Relaxed surfaces of LaMg2Ni9 (R-3m)

Miller indices refer to the conventional cell with roughly a = 4.9 Å, c = 23.6 Å. A slab's termination, or an adsorbate's site, needn't be the most stable one. Unless it was free, the lattice is the bulk crystal's, which may come from another functional.

A (10-11) slab (6 La, 12 Mg and 54 Ni atoms, net moment 21.8 μB), relaxed in r2SCAN:
72
Lattice="4.8663 0 0 0 15.9311 0 0 0 28.0849" pbc="T T F"
La 0 0.084 7.874
Ni 0 6.041 8.311
Ni 2.433 13.977 8.276
Mg 0 12.544 8.53
Mg 2.433 4.61 8.598
Ni 2.433 0.246 9.169
Ni 0 8.183 9.294
Ni 1.258 2.323 9.576
Ni 3.608 2.323 9.576
Ni 1.18 10.297 9.589
Ni 3.686 10.297 9.589
Ni 0 4.324 9.895
Ni 2.433 12.306 9.907
Ni 2.433 8.393 10.205
Ni 1.231 6.338 10.275
Ni 3.635 6.338 10.275
Ni 1.195 14.321 10.251
Ni 3.671 14.321 10.251
Ni 0 0.484 10.524
Mg 2.433 4.084 11.425
Mg 0 12.049 11.391
Ni 0 2.698 11.616
Ni 2.433 10.597 11.605
La 2.433 0.721 11.969
La 0 8.704 11.969
Ni 2.433 6.762 12.298
Ni 0 14.691 12.314
Mg 0 5.349 12.574
Mg 2.433 13.3 12.567
Ni 0 0.979 13.366
Ni 2.433 8.948 13.4
Ni 1.204 3.087 13.678
Ni 3.662 3.087 13.678
Ni 1.229 11.057 13.671
Ni 3.638 11.057 13.671
Ni 2.433 5.098 14.042
Ni 0 13.063 14.042
Ni 1.204 7.109 14.407
Ni 3.662 7.109 14.407
Ni 1.229 15.07 14.414
Ni 3.638 15.07 14.414
Ni 2.433 1.247 14.684
Ni 0 9.217 14.718
Mg 0 4.846 15.51
Mg 2.433 12.826 15.518
Ni 2.433 3.433 15.787
Ni 0 11.435 15.771
La 0 1.491 16.116
La 2.433 9.474 16.116
Ni 0 7.497 16.469
Ni 2.433 15.529 16.48
Mg 2.433 6.111 16.66
Mg 0 14.077 16.694
Ni 0 9.711 17.561
Ni 1.231 3.858 17.81
Ni 3.635 3.858 17.81
Ni 1.195 11.805 17.833
Ni 3.671 11.805 17.833
Ni 2.433 1.802 17.879
Ni 0 5.871 18.19
Ni 2.433 13.821 18.178
Ni 1.258 7.873 18.509
Ni 3.608 7.873 18.509
Ni 1.18 15.829 18.496
Ni 3.686 15.829 18.496
Ni 0 2.012 18.791
Ni 2.433 9.949 18.916
Mg 2.433 5.586 19.487
Mg 0 13.582 19.555
Ni 0 4.155 19.774
Ni 2.433 12.15 19.809
La 0 10.111 20.21

A (10-11) slab (3 La, 6 Mg and 27 Ni atoms, net moment 10.8 μB), relaxed in r2SCAN with the first 14 atoms held:
36
Lattice="4.8663 0 0 -2.4332 7.9656 0 0 0 27.7429" pbc="T T F"
Ni 0 2.722 11.626
La 2.433 0.743 11.968
Ni 2.433 6.73 12.31
Mg 0 5.348 12.57
Ni 0 0.982 13.353
Ni 1.206 3.09 13.682
Ni 3.66 3.09 13.682
Ni 2.433 5.098 14.042
Ni -1.206 7.105 14.403
Ni 1.206 7.105 14.403
Ni 2.433 1.248 14.732
Mg 0 4.847 15.515
Ni 2.433 3.465 15.775
La 0 1.486 16.117
La 0 0.089 7.881
Ni 0 6.033 8.266
Mg 2.433 4.565 8.521
Ni 2.433 0.265 9.168
Ni 1.252 2.337 9.591
Ni 3.614 2.337 9.591
Ni 0 4.354 9.889
Ni -1.238 6.369 10.245
Ni 1.238 6.369 10.245
Ni 0 0.495 10.53
Mg 2.433 4.109 11.396
Ni 0 7.551 16.487
Mg 2.433 6.121 16.667
Ni 1.23 3.849 17.8
Ni 3.637 3.849 17.8
Ni 2.433 1.789 17.868
Ni 0 5.859 18.182
Ni -1.256 7.856 18.505
Ni 1.256 7.856 18.505
Ni 0 2.001 18.788
Mg 2.433 5.543 19.483
Ni 0 4.137 19.769

A (02-21) slab (5 La, 10 Mg and 45 Ni atoms, net moment 17.9 μB), relaxed in r2SCAN with the first 19 atoms held:
60
Lattice="4.8663 0 0 -2.4332 15.7442 0 0 0 25.7849" pbc="T T F"
Ni -1.206 9.496 11.141
Ni 1.206 9.496 11.141
Ni 0 1.623 11.16
Mg 2.433 3.024 11.273
Ni 2.433 7.443 11.669
Ni 2.433 11.338 12.018
Ni 2.433 15.234 12.367
Mg 0 3.908 12.762
Ni 2.433 5.309 12.876
Ni -1.206 13.18 12.894
Ni 1.206 13.18 12.894
La 0 7.308 13.067
Ni 1.206 1.436 13.24
Ni 3.66 1.436 13.24
Ni 2.433 9.307 13.258
Mg 0 10.709 13.372
Ni 0 15.127 13.767
Ni 2.433 3.278 14.116
Ni 2.433 7.174 14.465
Ni 0 11.669 8.089
Ni 0 15.602 8.329
Mg 2.433 4.214 8.65
Ni -1.198 13.54 8.746
Ni 1.198 13.54 8.746
Ni 0 5.671 8.778
La 2.433 7.721 8.799
Ni 1.244 1.807 9.128
Ni 3.623 1.807 9.128
Ni 2.433 15.53 9.072
Ni 0 9.735 9.173
Mg 2.433 11.151 9.16
Ni 0 3.668 9.93
Ni 0 7.562 10.207
Mg 0 11.996 10.711
Ni 1.236 5.519 10.796
Ni 3.631 5.519 10.796
Ni 2.433 13.41 10.768
La 0 15.392 10.964
Mg 2.433 11.616 14.823
Ni 1.214 5.136 14.996
Ni 3.652 5.136 14.996
Ni 0 13.039 14.98
La 2.433 15 15.178
Ni -1.234 9.101 15.341
Ni 1.234 9.101 15.341
Ni 2.433 1.222 15.362
Mg 0 2.627 15.411
Ni 0 7.027 15.98
Ni 0 10.983 16.194
Mg 2.433 3.504 16.897
Ni 0 4.813 16.966
Ni -1.236 12.867 17
Ni 1.236 12.867 17
Ni 0 14.925 17.047
La 2.433 6.96 17.326
Ni 1.194 1.148 17.367
Ni 3.672 1.148 17.367
Ni 0 8.974 17.352
Mg 2.433 10.458 17.463
Ni 2.433 14.808 17.819

A (10-14) slab (3 La, 6 Mg and 27 Ni atoms, net moment 10.8 μB), relaxed in r2SCAN:
36
Lattice="4.8663 0 0 0 9.6463 0 0 0 25.3645" pbc="T T F"
Mg 0 6.77 8.041
Ni 0 1.457 8.227
Ni 0 3.904 8.197
Ni 1.208 9.068 8.82
Ni 3.658 9.068 8.82
La 2.433 2.298 8.966
Ni 2.433 7.166 9.368
Ni 1.206 5.163 9.806
Ni 3.66 5.163 9.806
Ni 0 0.636 10.435
Ni 0 3.065 10.365
Mg 0 7.537 10.795
Mg 2.433 9.189 11.253
Ni 2.433 3.853 11.419
Ni 2.433 6.348 11.57
Ni 1.232 1.888 12.103
Ni 3.635 1.888 12.103
La 0 4.736 12.682
Ni 0 9.56 12.682
Ni 1.232 7.585 13.261
Ni 3.635 7.585 13.261
Ni 2.433 3.125 13.795
Ni 2.433 5.62 13.945
Mg 2.433 0.284 14.112
Mg 0 1.936 14.57
Ni 0 8.836 14.93
Ni 0 6.408 14.999
Ni 1.206 4.31 15.558
Ni 3.66 4.31 15.558
Ni 2.433 2.307 15.996
La 2.433 7.175 16.399
Ni 1.208 0.405 16.544
Ni 3.658 0.405 16.544
Ni 0 8.016 17.138
Ni 0 5.569 17.168
Mg 0 2.703 17.323

A (01-12) slab (6 La, 12 Mg and 54 Ni atoms, net moment 21.3 μB), relaxed in r2SCAN with the first 26 atoms held:
72
Lattice="8.3289 0 0 0 9.7326 0 0 0 27.542" pbc="T T F"
Ni 5.021 0 11.787
Ni 5.021 4.866 11.787
Ni 2.743 0 12.476
La 6.907 2.433 12.476
Ni 2.743 4.866 12.476
La 6.907 7.299 12.476
Ni 0.464 0 13.165
Ni 0.464 4.866 13.165
Mg 1.792 2.433 13.628
Mg 1.792 7.299 13.628
Ni 6.425 0 13.795
Ni 4.304 1.227 13.788
Ni 4.304 3.639 13.788
Ni 6.425 4.866 13.795
Ni 4.304 6.094 13.788
Ni 4.304 8.505 13.788
Ni 8.089 1.206 15.131
Ni 5.968 2.433 15.124
Ni 8.089 3.66 15.131
Ni 8.089 6.072 15.131
Ni 5.968 7.299 15.124
Ni 8.089 8.527 15.131
Mg 2.272 0 15.292
Mg 2.272 4.866 15.292
Ni 3.6 2.433 15.755
Ni 3.6 7.299 15.755
Ni 6.305 2.438 7.986
La 8.256 4.874 8.483
La 8.259 9.726 8.484
Ni 4.1 2.434 8.727
Ni 4.08 7.299 8.777
Ni 1.91 2.433 9.28
Ni 1.898 7.3 9.3
Mg 3.272 0.004 9.623
Mg 3.271 4.863 9.625
Ni 7.872 2.433 9.764
Ni 7.84 7.3 9.813
Ni 5.72 1.188 9.851
Ni 5.718 3.677 9.855
Ni 5.727 6.105 9.873
Ni 5.729 8.495 9.87
Ni 7.422 0.004 11.088
Ni 1.179 1.213 11.132
Ni 1.179 3.653 11.132
Ni 7.423 4.863 11.087
Ni 1.18 6.074 11.14
Ni 1.18 8.526 11.14
Mg 3.691 2.433 11.359
Mg 3.685 7.3 11.371
Ni 1.314 2.444 16.437
Ni 1.313 7.288 16.438
La 5.463 0 16.479
La 5.481 4.867 16.459
Ni 7.341 2.428 17.127
Ni 7.342 7.304 17.127
Mg 0.356 0 17.533
Mg 0.372 4.866 17.524
Ni 2.898 3.691 17.716
Ni 2.899 6.041 17.714
Ni 2.872 1.232 17.756
Ni 2.873 8.501 17.752
Ni 4.88 2.434 18.257
Ni 4.882 7.298 18.254
Ni 6.721 1.189 19.041
Ni 6.739 3.676 19.014
Ni 4.607 4.866 18.982
Ni 6.74 6.056 19.015
Ni 6.721 8.543 19.042
Ni 4.546 9.731 19.045
Mg 0.893 2.401 19.121
Mg 0.894 7.331 19.122
Ni 2.202 9.73 19.566

A (11-26) slab (5 La, 10 Mg and 45 Ni atoms, net moment 18 μB), relaxed in r2SCAN:
60
Lattice="8.4287 0 0 2.8096 9.2281 0 0 0 26.0269" pbc="T T F"
Ni 7.035 4.95 8.048
La 2.813 6.653 8.617
Mg 4.147 1.602 8.719
Ni 5.002 4.298 8.94
Ni 9.057 4.278 8.935
Ni 5.65 6.681 8.912
Ni 8.382 6.688 8.91
Ni 1.396 1.967 9.029
Ni 4.911 9.014 9.045
Ni 9.127 8.989 8.99
Mg 7.067 2.455 9.135
Ni 2.816 3.665 9.828
Ni 7.009 8.406 9.896
Mg 8.421 0.313 10.706
Ni 9.93 5.445 10.817
Ni 4.111 5.467 10.799
Ni 4.893 3.05 10.926
Ni 5.616 0.787 10.974
Ni 9.128 3.023 10.969
La 7.025 5.37 10.964
Ni 4.907 7.737 10.964
Ni 9.15 7.725 10.962
Mg 2.788 1.197 11.273
Ni 7.034 2.396 11.985
Ni 2.798 7.104 11.975
Mg 7.031 8.274 12.725
Ni 4.891 1.75 13.03
Ni 0.711 1.771 13.024
La 2.81 4.096 13.013
Ni 5.606 4.086 13.009
Ni 8.442 4.106 13.018
Ni 4.908 6.42 13.003
Ni 9.157 6.442 12.997
Ni 4.214 8.71 13.013
Mg 9.827 9.145 13.302
Ni 7.014 5.796 14.042
Ni 2.821 1.088 14.052
Mg 2.831 6.995 14.753
Ni 0.712 0.454 15.063
Ni 4.898 0.466 15.065
La 7.023 2.821 15.062
Ni 9.155 5.141 15.101
Ni 4.92 5.168 15.058
Ni 8.432 7.404 15.053
Ni 1.509 2.724 15.227
Ni 4.118 2.746 15.21
Mg 5.627 7.879 15.321
Ni 9.848 9.014 16.131
Ni 2.803 4.526 16.199
Mg 6.981 5.736 16.892
Ni 4.224 6.224 16.998
Ni 3.517 8.405 16.982
Ni 7.731 8.431 17.036
Ni 5.666 1.503 17.117
Ni 8.398 1.51 17.115
Ni 4.991 3.914 17.092
Ni 9.046 3.894 17.087
Mg 9.9 6.589 17.308
La 2.806 1.538 17.41
Ni 7.012 3.242 17.979

A (01-15) slab (8 La, 16 Mg and 72 Ni atoms, net moment 29 μB), relaxed in r2SCAN:
96
Lattice="4.8663 0 0 0 21.0535 0 0 0 28.196" pbc="T T F"
La 0 0.072 7.863
Ni 1.204 7.633 8.215
Ni 3.663 7.633 8.215
Ni 1.236 18.167 8.183
Ni 3.63 18.167 8.183
Mg 0 5.198 8.738
Mg 2.433 15.736 8.732
Ni 2.433 20.139 8.819
Ni 0 9.627 8.919
Ni 2.433 1.505 9.257
Ni 0 12.026 9.314
Ni 2.433 3.759 9.46
Ni 2.433 9.151 9.513
Ni 0 14.31 9.485
Ni 2.433 6.174 9.591
Ni 0 16.72 9.591
Ni 0 19.28 9.85
Mg 2.433 12.996 10.086
Mg 0 2.548 10.182
Ni 1.217 0.12 10.707
Ni 3.649 0.12 10.707
Ni 1.196 10.691 10.774
Ni 3.67 10.691 10.774
La 0 7.761 10.913
La 2.433 18.249 10.957
Ni 1.201 4.79 11.178
Ni 3.665 4.79 11.178
Ni 1.238 15.313 11.188
Ni 3.628 15.313 11.188
Mg 2.433 2.363 11.864
Mg 0 12.908 11.869
Ni 2.433 6.733 11.991
Ni 0 17.286 11.985
Ni 2.433 9.171 12.205
Ni 0 19.727 12.282
Ni 0 1.042 12.544
Ni 2.433 11.571 12.581
Ni 0 3.421 12.78
Ni 2.433 13.937 12.793
Ni 0 5.863 13.004
Ni 2.433 16.378 13.033
Mg 2.433 20.786 13.243
Mg 0 10.267 13.252
Ni 1.232 7.815 13.82
Ni 3.635 7.815 13.82
Ni 1.205 18.341 13.849
Ni 3.662 18.341 13.849
La 2.433 4.898 14.096
La 0 15.435 14.1
Ni 1.229 1.991 14.347
Ni 3.638 1.991 14.347
Ni 1.201 12.517 14.376
Ni 3.665 12.517 14.376
Mg 2.433 10.065 14.944
Mg 0 20.6 14.953
Ni 0 3.954 15.163
Ni 2.433 14.469 15.192
Ni 0 6.395 15.403
Ni 2.433 16.911 15.416
Ni 0 8.761 15.615
Ni 2.433 19.29 15.652
Ni 2.433 0.605 15.914
Ni 0 11.161 15.991
Ni 2.433 3.046 16.211
Ni 0 13.599 16.205
Mg 2.433 7.424 16.327
Mg 0 17.969 16.332
Ni 1.195 5.02 17.008
Ni 3.671 5.02 17.008
Ni 1.232 15.542 17.018
Ni 3.634 15.542 17.018
La 0 2.083 17.24
La 2.433 12.571 17.283
Ni 1.237 9.641 17.422
Ni 3.63 9.641 17.422
Ni 1.216 20.213 17.489
Ni 3.65 20.213 17.489
Mg 2.433 17.784 18.014
Mg 0 7.337 18.11
Ni 2.433 1.052 18.346
Ni 2.433 3.612 18.605
Ni 0 14.158 18.605
Ni 2.433 6.023 18.711
Ni 0 11.181 18.683
Ni 0 16.573 18.736
Ni 2.433 8.306 18.882
Ni 0 18.828 18.939
Ni 2.433 10.705 19.277
Ni 0 0.193 19.377
Mg 0 4.596 19.464
Mg 2.433 15.134 19.458
Ni 1.197 2.165 20.014
Ni 3.669 2.165 20.014
Ni 1.229 12.699 19.981
Ni 3.637 12.699 19.981
La 2.433 20.26 20.333

A (0001) slab (2 La, 4 Mg and 18 Ni atoms, net moment 6.4 μB), relaxed in r2SCAN with the first 11 atoms held:
24
Lattice="4.8663 0 0 -2.4332 4.2144 0 0 0 29.3229" pbc="T T F"
Ni 2.433 0.012 11.645
Ni 1.227 2.101 11.645
Ni 3.639 2.101 11.645
Ni 0 2.81 13.644
La 0 0 13.653
Ni 2.433 1.405 13.662
Ni -1.206 2.113 15.661
Ni 1.206 2.113 15.661
Ni 0 4.202 15.661
Mg 0 0 17.067
Ni 2.433 1.405 17.573
Ni 0 1.396 7.895
Ni -1.224 3.516 7.895
Ni 1.224 3.516 7.895
Mg 2.433 1.405 9.089
Ni 0 2.81 9.752
Mg 0 0 10.219
Mg 0 2.81 18.13
Ni 1.201 0.693 19.474
Ni 3.665 0.693 19.474
Ni 2.433 2.827 19.474
Ni 0 0 21.407
Ni 2.433 1.405 21.382
La 0 2.81 21.746

A (01-18) slab (5 La, 10 Mg and 45 Ni atoms, net moment 18.3 μB), relaxed in r2SCAN with the first 21 atoms held:
60
Lattice="4.8663 0 0 0 13.7031 0 0 0 27.6585" pbc="T T F"
Ni 2.433 12.32 11.747
Ni 0 2.055 11.785
Ni 2.433 0.913 12.604
Ni 0 4.351 12.643
Mg 2.433 8.049 13.012
Ni 1.206 10.577 12.963
Ni 3.66 10.577 12.963
Ni 0 6.607 13.401
La 0 13.459 13.401
Ni 1.206 2.638 13.838
Ni 3.66 2.638 13.838
Mg 2.433 5.166 13.789
Ni 0 8.864 14.158
Ni 2.433 12.302 14.197
Ni 0 11.16 15.016
Ni 2.433 0.895 15.054
Mg 0 4.593 15.423
Ni 1.227 7.121 15.375
Ni 3.639 7.121 15.375
Ni 2.433 3.151 15.812
La 2.433 10.003 15.812
Ni 0 11.215 8.056
Mg 2.433 1.276 8.254
Ni 1.234 3.759 8.264
Ni 3.633 3.759 8.264
La 0 6.864 8.524
Ni 0 13.409 8.676
Mg 2.433 11.996 8.943
Ni 1.204 9.542 9.111
Ni 3.662 9.542 9.111
Ni 0 2.044 9.32
Ni 2.433 5.494 9.371
Ni 0 4.522 10.116
Ni 2.433 7.785 10.182
Ni 1.238 0.322 10.549
Ni 3.629 0.322 10.549
Mg 0 11.494 10.646
La 2.433 3.222 10.997
Ni 2.433 10.033 11.03
Ni 1.223 6.122 11.411
Ni 3.643 6.122 11.411
Mg 0 8.618 11.397
Mg 0 1.701 16.158
Ni 1.238 12.896 16.253
Ni 3.628 12.896 16.253
Ni 2.433 5.464 16.741
Ni 0 8.722 16.672
Ni 2.433 7.77 17.418
Ni 0 11.183 17.472
Ni 1.175 3.625 17.702
Ni 3.691 3.625 17.702
Mg 2.433 1.219 17.869
Ni 0 13.475 18.14
La 0 6.535 18.45
Ni 1.236 9.504 18.539
Ni 3.63 9.504 18.539
Mg 2.433 11.963 18.557
Ni 0 1.935 18.81
Ni 2.433 4.723 19.294
Ni 0 4.116 19.689

A (11-20) slab (5 La, 10 Mg and 45 Ni atoms, net moment 18.3 μB), relaxed in r2SCAN:
60
Lattice="8.3289 0 0 -2.8432 7.9347 0 0 0 27.827" pbc="T T F"
Ni 5.751 1.216 7.992
Ni -0.265 6.719 7.992
La -1.422 3.967 8.886
Ni 7.877 1.228 9.045
Ni -2.392 6.706 9.045
Mg 3.667 2.694 9.145
Mg 1.819 5.241 9.145
Ni 4.164 0 9.22
Ni 1.857 0.699 9.199
Ni 3.629 7.236 9.199
Ni 1.159 2.688 10.206
Ni 4.327 5.247 10.206
Ni 5.762 1.331 10.297
Ni -0.276 6.604 10.297
Ni -0.945 2.719 11.38
Ni 5.018 3.275 11.449
Ni 2.743 3.967 11.45
Ni 0.467 4.66 11.449
Ni 6.431 5.216 11.38
La 0 0 11.535
Mg 3.201 1.14 11.549
Mg 2.285 6.795 11.549
Ni 5.735 1.334 12.693
Ni 1.169 2.666 12.697
Ni 4.316 5.268 12.697
Ni -0.25 6.601 12.693
Ni 4.164 0 13.914
Ni 1.877 0.691 13.914
Ni 7.846 1.345 13.914
Mg 3.693 2.833 13.914
La -1.422 3.967 13.914
Mg 1.792 5.101 13.914
Ni -2.36 6.59 13.914
Ni 3.608 7.244 13.914
Ni 5.735 1.334 15.134
Ni 1.169 2.666 15.13
Ni 4.316 5.268 15.13
Ni -0.25 6.601 15.134
La 0 0 16.292
Mg 3.201 1.14 16.278
Mg 2.285 6.795 16.278
Ni -0.945 2.719 16.447
Ni 5.018 3.275 16.378
Ni 2.743 3.967 16.377
Ni 0.467 4.66 16.378
Ni 6.431 5.216 16.447
Ni 5.762 1.331 17.53
Ni -0.276 6.604 17.53
Ni 1.159 2.688 17.621
Ni 4.327 5.247 17.621
Ni 4.164 0 18.607
Ni 1.857 0.699 18.628
Ni 3.629 7.236 18.628
Mg 3.667 2.694 18.682
Mg 1.819 5.241 18.682
Ni 7.877 1.228 18.782
Ni -2.392 6.706 18.782
La -1.422 3.967 18.941
Ni 5.751 1.216 19.835
Ni -0.265 6.719 19.835

A (11-23) slab (5 La, 10 Mg and 45 Ni atoms, net moment 17.9 μB), relaxed in r2SCAN with the first 21 atoms held:
60
Lattice="8.3289 0 0 1.4216 8.308 0 0 0 27.2975" pbc="T T F"
La 6.907 0.243 11.911
Ni 7.39 3.011 11.914
Ni 7.846 5.783 11.908
Ni 5.021 2.71 12.468
Ni 1.181 4.086 12.506
Ni 5.726 6.865 12.488
Mg 3.214 8.001 12.923
Ni 2.743 2.381 13.073
Mg 3.693 5.069 13.223
Ni 4.304 0.676 13.64
Ni 0.464 2.052 13.678
Ni 1.181 6.205 13.658
Ni 6.425 1.751 14.232
La 6.907 4.519 14.235
Ni 7.39 7.287 14.238
Ni 8.089 0.054 14.83
Ni 4.304 2.833 14.812
Ni 5.021 6.986 14.792
Mg 1.792 3.969 15.247
Ni 2.743 6.657 15.397
Mg 2.272 1.036 15.547
Ni 6.3 2.446 7.987
Mg 4.609 7.824 8.464
Ni 4.081 2.128 8.656
Mg 4.975 4.729 8.689
Ni 5.671 0.429 9.113
Ni 2.6 6.002 9.103
Ni 1.91 1.796 9.175
La 8.352 4.28 9.423
Ni 7.865 1.407 9.472
Ni 8.828 7.129 9.574
Ni 6.465 6.71 10.126
Ni 5.765 2.585 10.203
Ni 2.596 8.118 10.17
Mg 3.165 3.715 10.682
Ni 4.168 6.39 10.771
Mg 3.694 0.8 10.987
Ni 1.135 1.943 11.341
Ni 5.759 4.703 11.313
Ni 1.848 6.077 11.338
Ni 8.081 2.191 15.964
Ni 4.29 4.959 15.993
Ni 8.797 6.32 15.998
La 5.515 0.492 16.504
Ni 5.955 3.344 16.656
Ni 6.358 5.961 16.704
Ni 3.629 2.965 17.109
Ni 8.085 4.338 17.204
Ni 4.28 7.088 17.153
Ni 1.33 2.607 17.649
Mg 1.846 8.279 17.625
Mg 2.227 5.238 17.868
Ni 2.927 0.908 18.157
Ni 7.363 2.255 18.241
Ni 8.11 6.533 18.215
Ni 6.01 7.61 18.735
Ni 4.996 1.902 18.859
La 5.584 4.734 19.043
Ni 6.65 0.3 19.272
Ni 2.964 3 19.307

A (10-17) slab (4 La, 8 Mg and 36 Ni atoms, net moment 14.6 μB), relaxed in r2SCAN with the first 19 atoms held:
48
Lattice="4.8663 0 0 -2.4332 12.5767 0 0 0 26.6464" pbc="T T F"
Ni 1.206 2.291 11.75
Ni 3.66 2.291 11.75
Mg 0 4.82 11.967
La 0 11.973 12.01
Mg 2.433 6.549 12.052
Ni -1.227 9.079 12.269
Ni 1.227 9.079 12.269
Ni 0 0.489 12.892
Ni 2.433 3.953 13.075
Ni 0 7.332 13.323
Ni 2.433 10.712 13.572
Ni 2.433 1.599 13.754
Ni 1.227 5.586 14.377
Ni 3.639 5.586 14.377
La 0 2.691 14.637
Mg 2.433 8.115 14.595
Mg 0 9.845 14.679
Ni -1.206 12.374 14.897
Ni 1.206 12.374 14.897
Ni 0 9.917 7.966
Ni 0 0.773 8.202
Ni 0 7.582 8.618
La 2.433 8.605 9.18
Ni -1.202 11.594 9.17
Ni 1.202 11.594 9.17
Mg 2.433 1.465 9.351
Mg 0 3.328 9.467
Ni 1.211 5.798 9.731
Ni 3.656 5.798 9.731
Ni 0 9.741 10.26
Ni 0 0.68 10.46
Ni 2.433 4.033 10.676
Ni 0 7.406 10.975
Ni 2.433 10.801 11.103
Ni 2.433 3.859 15.534
Ni 0 7.255 15.666
Ni 2.433 10.628 15.976
Ni 2.433 1.42 16.233
Ni 0 4.928 16.392
Ni -1.209 8.859 16.917
Ni 1.209 8.859 16.917
Mg 0 11.293 17.094
Mg 0 0.651 17.18
Ni 1.206 3.097 17.429
Ni 3.66 3.097 17.429
La 2.433 6.073 17.475
Ni 0 7.059 18.016
Ni 0 4.717 18.683
